Relaxed crystal structures

CsTm(SO4)2 (P-3m1), relaxed in r2SCAN:
{"group": "P-3m1", "cell": {"a": 5.409, "c": 8.559}, "sites": [["Cs", "1a", 0, 0, 0], ["Tm", "1b", 0, 0, 0.5], ["S", "2d", "1/3", "2/3", 0.2849], ["O", "2d", "1/3", "2/3", 0.116], ["O", "6i", 0.1854, 0.8146, 0.3461]]}

CsAl(SO4)2 (P-3m1), relaxed in r2SCAN:
{"group": "P-3m1", "cell": {"a": 5.004, "c": 8.534}, "sites": [["Cs", "1a", 0, 0, 0], ["Al", "1b", 0, 0, 0.5], ["S", "2d", "1/3", "2/3", 0.3113], ["O", "2d", "1/3", "2/3", 0.1417], ["O", "6i", 0.1732, 0.8268, 0.3688]]}

BaMg(SO4)2 (P-3m1), relaxed in r2SCAN:
{"group": "P-3m1", "cell": {"a": 5.15, "c": 7.376}, "sites": [["Ba", "1a", 0, 0, 0], ["Mg", "1b", 0, 0, 0.5], ["S", "2d", "1/3", "2/3", 0.2609], ["O", "2d", "1/3", "2/3", 0.0603], ["O", "6i", 0.177, 0.823, 0.3239]]}

BaCa(SO4)2 (P-3m1), relaxed in r2SCAN:
{"group": "P-3m1", "cell": {"a": 5.329, "c": 7.753}, "sites": [["Ba", "1a", 0, 0, 0], ["Ca", "1b", 0, 0, 0.5], ["S", "2d", "1/3", "2/3", 0.2334], ["O", "2d", "1/3", "2/3", 0.0433], ["O", "6i", 0.1824, 0.8176, 0.2964]]}

LiLa(SO4)2 (P-3m1), relaxed in r2SCAN:
{"group": "P-3m1", "cell": {"a": 5.109, "c": 6.82}, "sites": [["La", "1a", 0, 0, 0], ["Li", "1b", 0, 0, 0.5], ["S", "2d", "1/3", "2/3", 0.228], ["O", "2d", "1/3", "2/3", 0.0082], ["O", "6i", 0.1755, 0.8245, 0.2941]]}

LiAc(SO4)2 (P-3m1), relaxed in r2SCAN:
{"group": "P-3m1", "cell": {"a": 5.152, "c": 6.997}, "sites": [["Ac", "1a", 0, 0, 0], ["Li", "1b", 0, 0, 0.5], ["S", "2d", "1/3", "2/3", 0.2377], ["O", "2d", "1/3", "2/3", 0.0222], ["O", "6i", 0.1767, 0.8233, 0.301]]}

KLu(SO4)2 (P-3m1), relaxed in r2SCAN:
{"group": "P-3m1", "cell": {"a": 5.357, "c": 7.644}, "sites": [["K", "1a", 0, 0, 0], ["Lu", "1b", 0, 0, 0.5], ["S", "2d", "1/3", "2/3", 0.2524], ["O", "2d", "1/3", "2/3", 0.0641], ["O", "6i", 0.184, 0.816, 0.322]]}

CsLu(SO4)2 (P-3m1), relaxed in r2SCAN:
{"group": "P-3m1", "cell": {"a": 5.413, "c": 8.566}, "sites": [["Cs", "1a", 0, 0, 0], ["Lu", "1b", 0, 0, 0.5], ["S", "2d", "1/3", "2/3", 0.2843], ["O", "2d", "1/3", "2/3", 0.1156], ["O", "6i", 0.1854, 0.8146, 0.3454]]}

RbAl(SO4)2 (P-3m1), relaxed in r2SCAN:
{"group": "P-3m1", "cell": {"a": 4.988, "c": 7.997}, "sites": [["Rb", "1a", 0, 0, 0], ["Al", "1b", 0, 0, 0.5], ["S", "2d", "1/3", "2/3", 0.2972], ["O", "2d", "1/3", "2/3", 0.1166], ["O", "6i", 0.1728, 0.8272, 0.3592]]}
